Relaxed point defects in InGaN2 (Pmc21)

Each is one defect in a periodic cell, named by the atoms that it adds and removes. Nearby atoms may have rearranged, and its site needn't be the most stable one. Unless it was free, the lattice is the bulk crystal's, which may come from another functional.

One interstitial N atom (Ga16In16N33, net moment 1.1 μB), relaxed in r2SCAN with the lattice free:
65
Lattice="6.767 5.8509 5.4728 6.7366 5.8523 -5.4373 13.4697 23.4449 0.0339" pbc="T T T"
N 11.73 13.872 -4.64
Ga 8.436 7.865 -2.756
In 10.115 10.692 -2.714
Ga 11.786 13.706 -2.696
In 13.463 16.566 -2.731
Ga 15.173 19.551 -2.685
In 16.846 22.402 -2.678
Ga 18.487 25.386 -2.732
In 20.18 28.263 -2.471
N 6.733 7.003 -2.253
N 10.099 12.789 -2.171
N 13.459 18.668 -2.167
N 16.794 24.498 -2.158
N 18.394 27.148 -1.992
N 8.419 9.637 -1.95
N 11.791 15.496 -1.94
N 15.205 21.306 -1.846
In 6.68 7.135 -0.109
Ga 18.242 27.278 -0.066
Ga 8.43 9.75 -0.007
In 10.151 12.684 -0.002
Ga 11.867 15.585 0.005
Ga 15.109 15.579 0.004
In 13.473 18.592 0.018
In 16.853 18.592 0.045
Ga 18.517 21.496 0.036
In 16.831 24.456 0.021
In 20.229 24.505 0.043
Ga 22.216 27.193 0.044
N 19.78 28.452 0.023
In 23.571 30.294 0.045
In 13.496 12.688 0.103
Ga 15.162 21.436 0.097
Ga 25.287 33.14 0.095
N 6.73 10.674 0.532
N 3.226 4.794 0.552
N 10.12 10.607 0.551
N 10.254 16.504 0.587
N 13.491 16.501 0.588
N 16.844 22.38 0.604
N 1.686 2.095 0.74
N 13.466 22.333 0.668
N 8.42 7.951 0.778
N 8.482 13.742 0.799
N 11.801 13.799 0.773
N 11.768 19.634 0.767
N 15.159 19.643 0.823
N 18.516 25.565 0.8
N 20.745 28.099 0.895
Ga 8.404 7.828 2.737
In 10.069 10.701 2.71
Ga 11.788 13.722 2.713
In 13.495 16.565 2.767
Ga 15.168 19.55 2.759
In 16.87 22.427 2.768
Ga 18.537 25.439 2.758
In 20.272 28.264 2.98
N 6.725 6.939 3.329
N 10.126 12.788 3.304
N 13.46 18.671 3.304
N 16.841 24.532 3.304
N 8.392 9.623 3.491
N 11.804 15.494 3.528
N 15.215 21.323 3.564
N 18.525 27.211 3.561
